Relaxed structures: P-31m CaSb2O6(10-11) on R-3m MgB9N(10-11)

1 cell of CaSb2O6(10-11) on 1 of MgB9N(10-11), with [1-210] along [1-210]; the film is strained by +4.2% and +1.3% in the plane and −2.3% along its normal. The learned potential PET-MAD placed the film on the substrate, for up to three pairs of terminations. DFT then relaxed up to 6 Å on each side of the interface, with the rest of the substrate held and the rest of the film rigid, and the same atoms of each slab alone.

The interface (72 B, 6 Ca, 8 Mg, 8 N, 36 O and 12 Sb atoms), relaxed in r2SCAN+rVV10:
142
Lattice="5.4759 0 0 -2.7379 6.8397 0 0 0 50.4" pbc="T T F"
B 0 3.509 6.638
B 1.938 5.949 6.741
B -1.937 5.95 6.741
B -0.003 0.468 6.787
N 2.739 2.497 6.887
Mg 2.743 0.503 7.107
B -0.9 4.781 7.308
B 0.905 4.779 7.311
B 0.001 2.02 7.42
B 1.503 3.036 7.371
B 3.973 3.034 7.375
B 0.001 5.128 8.835
B -1.452 4.062 8.896
B 1.454 4.061 8.896
B -0.881 2.347 8.963
B 0.882 2.346 8.962
Mg 2.738 6.588 9.137
N 2.739 4.525 9.535
B 0 6.608 9.627
B 1.866 1.265 9.796
B 3.609 1.268 9.798
B 0.001 3.638 9.832
B 2.738 4.572 11.036
B 1.867 0.094 11.094
B 3.609 0.094 11.094
B 2.738 1.615 11.249
N 0 3.639 11.359
Mg 0 1.61 11.841
B -1.853 5.843 11.935
B 1.853 5.843 11.935
B -1.283 4.141 12.001
B 1.283 4.141 12.001
B 2.738 3.097 12.062
B 2.738 6.198 13.426
B -1.283 5.154 13.487
B 1.283 5.154 13.487
Mg 2.738 0.846 13.647
B 1.853 3.452 13.553
B 3.623 3.452 13.553
N 0 5.656 14.129
B 0 0.841 14.239
B -0.871 2.362 14.395
B 0.871 2.362 14.395
B 2.738 4.723 14.453
B 0 5.668 15.649
B 0.871 1.19 15.707
B 4.604 1.19 15.707
B 0 2.711 15.863
N 2.738 4.735 15.973
B 1.853 0.1 16.549
B 3.623 0.1 16.549
Mg 2.738 2.706 16.455
B -1.455 5.237 16.615
B 1.455 5.237 16.615
B 0 4.193 16.676
B 2.738 0.454 18.04
B -1.455 6.25 18.101
B 1.455 6.25 18.101
B -0.885 4.548 18.167
B 0.885 4.548 18.167
Mg 0 1.942 18.261
N 2.738 6.752 18.743
B 2.738 1.937 18.853
B 1.867 3.458 19.008
B 3.609 3.458 19.008
B 0 5.819 19.067
B 1.875 2.291 20.342
B 3.611 2.291 20.329
B 2.743 6.775 20.265
B 2.749 3.811 20.465
N -0.005 5.857 20.576
Mg 0.041 3.813 21.023
B 0.883 1.203 21.198
B 4.595 1.207 21.177
B -1.29 6.339 21.232
B 1.283 6.33 21.206
B 2.753 5.287 21.258
B 3.972 0.485 22.703
B -0.014 1.505 22.719
B 1.819 5.569 22.727
B 1.448 0.476 22.766
B -1.862 5.63 22.781
Mg 2.61 2.996 23.033
N 2.725 0.97 23.337
B 0.825 4.418 23.402
B 0.028 3.013 23.518
B -0.824 4.593 23.582
B 2.653 6.821 23.688
O -1.254 3.413 24.285
O 2.31 6.769 25.066
Sb 3.117 1.079 25.697
O -0.543 6.14 25.98
Ca 0.52 3.978 26.312
O 1.256 1.678 26.519
Sb -2.259 6.739 26.847
O 2.622 4.806 27.109
O 4.224 0.561 27.459
O -0.519 3.694 28.355
O -1.522 6.413 28.671
Sb 3.249 4.573 28.999
O 2.232 2.867 29.233
Ca 3.26 0.634 29.54
O 1.53 5.265 29.811
Sb 0.516 3.565 30.064
O -0.193 1.732 30.425
O -1.196 4.462 30.697
O 2.216 0.589 31.642
O 1.213 3.318 31.914
Sb 0.507 1.475 32.278
O 2.227 6.608 32.521
Ca 3.247 4.393 32.812
O 4.268 2.177 33.102
Sb 3.251 0.47 33.346
O -0.193 5.467 33.709
O 1.542 1.357 33.981
O 2.216 4.323 34.926
O 3.951 0.213 35.199
Sb 0.507 5.21 35.562
O -0.511 3.504 35.805
Ca 0.51 1.288 36.096
O -1.208 5.912 36.386
Sb 3.25 4.205 36.63
O 2.545 2.362 36.993
O 1.541 5.092 37.266
O 4.954 1.219 38.21
O -1.524 3.948 38.483
Sb 3.245 2.105 38.846
O 2.216 0.405 39.093
Ca 0.501 5.044 39.349
O 1.527 2.822 39.66
Sb 0.51 1.115 39.93
O 2.484 6.144 40.348
O 4.271 2.011 40.554
O -0.598 5.016 41.38
O 1.19 0.913 41.789
Sb -2.255 5.913 42.206
O 2.254 4.147 42.473
Ca 3.421 2.016 42.687
Sb 0.408 4.768 43.045
O 1.477 6.501 43.05
O -0.207 3.093 43.602
O -1.112 5.831 43.801

The strained slab of P-31m CaSb2O6(10-11) alone (6 Ca, 36 O and 12 Sb atoms), relaxed in r2SCAN+rVV10:
54
Lattice="5.4759 0 0 -2.7379 6.8397 0 0 0 32" pbc="T T F"
O 2.169 6.662 6.674
O 3.99 2.546 6.864
Sb 3.385 0.876 7.422
O -0.428 5.992 7.405
Ca 0.372 3.636 7.763
O 1.543 1.501 8.001
Sb -2.163 6.585 8.262
O 2.621 4.743 8.671
O 4.387 0.641 9.084
O -0.471 3.649 9.905
O -1.432 6.354 10.116
Sb 3.289 4.54 10.529
O 2.273 2.834 10.794
Ca 3.294 0.604 11.113
O 1.582 5.245 11.363
Sb 0.558 3.546 11.607
O -0.157 1.713 11.971
O -1.161 4.442 12.243
O 2.252 0.569 13.188
O 1.249 3.298 13.46
Sb 0.543 1.456 13.823
O 2.263 6.589 14.067
Ca 3.283 4.373 14.358
O 4.304 2.157 14.648
Sb 3.286 0.451 14.892
O -0.157 5.447 15.255
O 1.577 1.337 15.527
O 2.252 4.304 16.472
O 3.987 0.193 16.744
Sb 0.543 5.19 17.108
O -0.475 3.484 17.351
Ca 0.545 1.268 17.642
O -1.172 5.892 17.932
Sb 3.286 4.185 18.176
O 2.581 2.343 18.539
O 1.577 5.072 18.811
O 4.99 1.199 19.756
O -1.489 3.928 20.029
Sb 3.281 2.086 20.392
O 2.252 0.385 20.639
Ca 0.537 5.025 20.895
O 1.563 2.802 21.206
Sb 0.546 1.095 21.476
O 2.52 6.124 21.893
O 4.307 1.992 22.1
O -0.562 4.996 22.926
O 1.226 0.893 23.335
Sb -2.219 5.893 23.752
O 2.29 4.127 24.018
Ca 3.457 1.996 24.233
Sb 0.444 4.748 24.591
O 1.513 6.482 24.596
O -0.171 3.074 25.148
O -1.076 5.811 25.347

The interface (72 B, 6 Ca, 8 Mg, 8 N, 36 O and 12 Sb atoms), relaxed in r2SCAN+rVV10:
142
Lattice="5.4759 0 0 -2.7379 6.8397 0 0 0 50.4" pbc="T T F"
B 2.741 3.965 6.629
B 1.91 1.236 6.73
B 3.565 1.236 6.729
B 1.347 2.937 6.684
B 4.13 2.938 6.684
Mg -0.01 5.531 6.877
N 0.002 3.392 7.17
B 2.738 5.515 7.237
B 0.849 0.159 7.404
B 4.624 0.156 7.403
B 2.738 2.495 7.622
B 0.001 3.464 8.71
B -1.873 5.848 8.751
B 1.875 5.846 8.75
B 0 0.511 8.904
N 2.739 2.559 9.12
Mg 2.738 0.518 9.453
B -0.884 4.764 9.592
B 0.885 4.764 9.593
B 0.001 1.99 9.732
B 1.454 3.056 9.702
B 4.023 3.057 9.701
B 0 5.102 11.091
B -0.885 2.356 11.218
B 0.885 2.356 11.218
B -1.455 4.058 11.152
B 1.455 4.058 11.152
Mg 2.738 6.589 11.312
N 2.738 4.56 11.794
B 0 6.584 11.904
B 1.867 1.266 12.059
B 3.609 1.266 12.059
B 0 3.627 12.117
B 2.738 4.572 13.314
B 1.867 0.094 13.372
B 3.609 0.094 13.372
B 2.738 1.615 13.528
N 0 3.639 13.637
Mg 0 1.61 14.119
B -1.853 5.843 14.213
B 1.853 5.843 14.213
B 2.738 3.097 14.34
B -1.283 4.141 14.28
B 1.283 4.141 14.28
B 2.738 6.198 15.705
B 1.853 3.452 15.832
B 3.623 3.452 15.832
B -1.283 5.154 15.765
B 1.283 5.154 15.765
Mg 2.738 0.846 15.926
N 0 5.656 16.408
B 0 0.841 16.517
B -0.871 2.362 16.673
B 0.871 2.362 16.673
B 2.738 4.723 16.731
B 0 5.668 17.928
B 0.871 1.19 17.986
B 4.604 1.19 17.986
B 0 2.711 18.142
N 2.738 4.735 18.251
Mg 2.738 2.706 18.733
B 1.853 0.1 18.827
B 3.623 0.1 18.827
B -1.455 5.237 18.894
B 1.455 5.237 18.894
B 0 4.193 18.954
B 2.737 0.458 20.318
B -0.893 4.541 20.447
B 0.884 4.546 20.446
B -1.451 6.245 20.371
B 1.461 6.25 20.377
Mg -0.017 1.957 20.568
N 2.752 6.745 21.019
B 2.708 1.932 21.133
B 1.842 3.442 21.275
B 3.593 3.446 21.281
B 0.006 5.816 21.333
B -2.718 6.824 22.528
B 1.846 2.314 22.642
B 3.566 2.273 22.622
B 2.72 3.821 22.725
N 0.007 5.984 22.854
Mg -0.052 3.721 23.302
B 2.679 5.338 23.429
B 1.272 6.532 23.412
B 4.587 1.232 23.498
B -1.228 6.46 23.451
B 0.792 1.341 23.586
O 1.524 0.455 24.611
O -0.667 3.999 25.122
Sb 2.975 4.967 25.62
O 2.004 3.288 26.004
Ca 3.15 1.133 26.149
O 1.28 5.734 26.557
Sb 0.294 4.037 26.814
O -0.401 2.181 27.147
O -1.441 4.995 27.317
O 2.002 1.07 28.32
O 0.951 3.792 28.661
Sb 0.284 1.924 28.986
O 4.742 0.228 29.23
Ca 3.018 4.869 29.495
O 4.04 2.643 29.789
Sb 3.022 0.944 30.031
O -0.425 5.948 30.397
O 1.309 1.838 30.67
O 1.984 4.804 31.614
O 3.719 0.694 31.887
Sb 0.275 5.691 32.25
O -0.743 3.984 32.493
Ca 0.277 1.769 32.784
O -1.44 6.393 33.075
Sb 3.018 4.686 33.318
O 2.313 2.843 33.681
O 1.309 5.573 33.954
O 4.722 1.7 34.899
O -1.756 4.429 35.171
Sb 3.013 2.586 35.534
O 1.995 0.88 35.777
Ca 0.277 5.503 36.068
O 1.298 3.288 36.359
Sb 0.28 1.581 36.602
O 2.313 6.578 36.965
O 4.047 2.468 37.238
O -0.754 5.434 38.183
O 0.981 1.324 38.455
Sb -2.463 6.321 38.818
O 1.984 4.621 39.066
Ca 3.007 2.42 39.322
O 4.032 0.198 39.632
Sb 0.278 5.331 39.902
O -0.486 3.52 40.32
O -1.437 6.227 40.526
O 1.908 2.392 41.352
O 0.958 5.129 41.761
Sb 0.251 3.289 42.178
O 4.76 1.523 42.445
Ca -2.287 6.231 42.659
Sb 2.914 2.144 43.017
O -1.493 3.877 43.022
O 2.299 0.469 43.575
O 1.394 3.207 43.773
